Relaxed point defects in In2TeSi (I-42d)

Each is one defect in a periodic cell, named by the atoms that it adds and removes. Nearby atoms may have rearranged, and its site needn't be the most stable one. Unless it was free, the lattice is the bulk crystal's, which may come from another functional.

One interstitial H atom (HIn24Si12Te12, charge +1), loosely relaxed in r2SCAN:
49
Lattice="3.1719 -9.5158 -6.3523 3.1719 9.5158 -6.3523 9.5158 -3.1719 6.3523" pbc="T T T"
Te 6.384 -3.106 -9.536
Si 9.638 -0.117 -9.381
In 4.799 -4.987 -7.986
In 4.782 1.25 -7.923
In 7.982 -1.35 -7.817
Si 6.46 -6.232 -6.419
Te 3.202 -3.141 -6.352
Te 3.216 3.184 -6.353
Te 9.57 -3.204 -6.277
Si 6.391 0.025 -6.337
In 4.722 -7.555 -5.114
In 5.083 -1.546 -4.765
In 5.085 4.782 -4.759
In 7.641 -4.716 -4.694
In 13.939 -4.732 -4.728
In 11.435 -1.53 -4.734
In 7.64 1.62 -4.747
H 5.36 -8.84 -3.723
Te 9.532 -6.309 -3.155
Si 6.354 -3.114 -3.165
Si 12.686 -3.137 -3.158
Te 3.175 0.042 -3.186
Te 9.536 0.049 -3.162
Si 6.371 3.21 -3.173
Te 3.124 -6.259 -3.149
In 11.059 -10.712 -1.634
In 4.775 -4.374 -1.579
In 11.112 -4.413 -1.56
In 1.602 -1.865 -1.626
In 7.962 -1.861 -1.587
In 4.798 1.878 -1.622
In 11.145 1.919 -1.572
In 7.967 4.456 -1.58
In 7.936 -8.125 -1.533
Si 9.509 -9.467 0.001
Te 6.337 -6.274 0.013
Si 3.148 -3.139 -0.016
Si 9.529 -3.128 0.009
Te 6.371 0.036 0.002
Si 9.556 3.195 0.002
In 4.459 -1.558 1.52
In 10.766 -7.851 1.562
In 8.231 -4.682 1.604
In 10.799 -1.532 1.579
In 8.265 1.627 1.594
Si 9.501 -6.287 3.165
Te 6.308 -3.108 3.165
Si 9.541 0.045 3.179
Te 9.45 -3.152 6.298

One interstitial H atom (HIn24Si12Te12, charge -1), loosely relaxed in r2SCAN:
49
Lattice="3.1719 -9.5158 -6.3523 3.1719 9.5158 -6.3523 9.5158 -3.1719 6.3523" pbc="T T T"
Te 6.338 -3.192 -9.536
Te 6.333 3.178 -9.531
In 7.924 -1.281 -7.961
In 4.757 1.267 -7.953
In 4.736 -5.089 -7.935
Te 3.178 -3.156 -6.359
Si 6.33 -0.029 -6.377
Si 6.296 -6.296 -6.303
Te 9.481 -3.125 -6.317
In 5.062 -7.945 -4.765
In 13.969 -4.747 -4.761
In 11.413 -1.561 -4.769
In 7.613 1.583 -4.832
In 5.056 4.769 -4.833
In 7.59 -4.717 -4.736
In 5.029 -1.54 -4.717
Si 6.335 3.177 -3.297
Si 6.355 -9.533 -3.192
Te 9.523 -6.34 -3.194
Si 12.672 -3.168 -3.184
Si 6.333 -3.131 -3.152
Te 9.504 0.023 -3.187
Te 3.213 0.059 -3.122
Te 9.467 6.294 -3.11
In 1.623 -1.869 -1.664
In 11.078 -10.837 -1.632
In 7.944 -8.244 -1.611
In 11.087 -4.452 -1.586
In 4.751 -4.428 -1.579
In 7.941 -1.894 -1.569
In 11.122 1.912 -1.614
In 5.017 2.161 -1.323
In 7.664 4.171 -1.322
H 6.353 3.165 -0.241
Si 9.533 -9.52 -0.026
Te 6.362 -6.34 -0.024
Si 9.524 -3.17 0.01
Si 3.162 -3.132 -0.022
Te 0.005 -0.014 -0.01
Te 12.674 -0.011 -0.034
Si 9.578 3.135 0.031
Te 6.387 -0.047 0.05
In 10.784 -7.915 1.555
In 8.198 -4.702 1.621
In 4.494 -1.629 1.615
In 10.828 -1.627 1.621
In 8.28 1.555 1.603
Si 9.518 -6.328 3.14
Si 9.529 -0.039 3.184
